Relaxed structures: C2221 Y3TaO7(010) on Pna21 CdP2(100)

1 cell of Y3TaO7(010) on 2 of CdP2(100), with [100] along [01-1]; the film is strained by +2.7% and −1.7% in the plane and −0.2% along its normal. The learned potential PET-MAD placed the film on the substrate, for up to three pairs of terminations. DFT then relaxed up to 6 Å on each side of the interface, with the rest of the substrate held and the rest of the film rigid, and the same atoms of each slab alone.

The strained slab of C2221 Y3TaO7(010) alone (56 O, 8 Ta and 24 Y atoms), relaxed in r2SCAN+rVV10:
88
Lattice="5.1701 5.4024 0 -5.1701 5.4024 0 0 0 35.84" pbc="T T F"
O -1.191 2.442 6.587
Y -0.086 3.639 7.842
Y 2.873 6.654 7.847
O 1.391 5.148 8.648
O -1.57 4.976 8.839
O 1.321 2.207 8.876
O 4.346 5.314 8.859
O 1.468 8.089 8.877
O -1.189 2.448 9.485
Ta 0.138 1.069 10.038
Ta -2.518 3.829 10.033
Y 2.459 3.741 10.145
Y 0.335 6.555 10.155
O -3.773 5.15 10.775
O -1.188 7.853 11.212
O 1.03 2.34 11.421
O 1.768 7.963 11.424
O -1.371 4.536 11.472
O 1.403 5.149 11.505
O 4.177 5.781 11.489
Y -2.54 6.369 12.495
Y 0.163 9.336 12.498
Y 0.201 3.828 12.883
Y 2.593 6.475 12.889
O -3.772 5.15 13.855
O -1.188 2.451 13.959
O 1.978 2.604 13.961
O 3.881 4.786 14.027
O -1.085 5.521 14.025
O 0.816 7.697 13.959
O 1.397 5.152 14.63
Y -0.04 0.949 15.305
Ta 2.679 3.793 15.314
Y -2.336 3.951 15.305
Ta 0.112 6.509 15.314
O -1.187 7.855 16.01
O 1.519 3.008 16.638
O 3.601 5.035 16.602
O -0.808 5.268 16.6
O 1.28 7.299 16.634
O -3.773 5.152 16.65
O -1.185 2.45 16.761
Y -2.434 6.63 17.739
Y 0.055 9.076 17.739
Y -0.024 3.745 18.104
Y 2.817 6.559 18.101
O -1.187 7.851 19.078
O 1.296 2.085 19.249
O -1.769 4.996 19.181
O 1.397 5.153 19.181
O 4.563 5.305 19.184
O 1.5 8.222 19.247
O -1.188 2.451 19.853
Ta 0.094 1.092 20.536
Y 2.545 3.65 20.528
Ta -2.473 3.808 20.536
Y 0.249 6.652 20.527
O -3.772 5.154 21.232
O 1.016 2.333 21.824
O 1.777 7.969 21.822
O -1.305 4.598 21.856
O 4.104 5.709 21.86
O -1.188 7.854 21.872
O 1.401 5.151 21.983
Y -2.492 6.404 22.98
Y 0.117 9.302 22.981
Y 0.237 3.865 23.34
Y 2.562 6.44 23.341
O 2.057 2.689 24.307
O 0.748 7.62 24.312
O 3.87 4.801 24.446
O -3.772 5.153 24.385
O -1.071 5.509 24.442
O -1.186 2.45 24.647
O 1.4 5.153 25.08
Y -0.01 0.822 25.742
Y -2.369 4.075 25.738
Ta 2.612 3.792 25.81
Ta 0.184 6.508 25.808
O -1.187 7.854 26.364
O 1.425 2.744 26.907
O 1.371 7.558 26.907
O 3.697 4.955 27.009
O -0.902 5.345 27.005
O -3.773 5.148 27.264
Y -2.363 6.731 27.983
Y -0.012 8.969 27.988
O -1.192 7.852 29.267
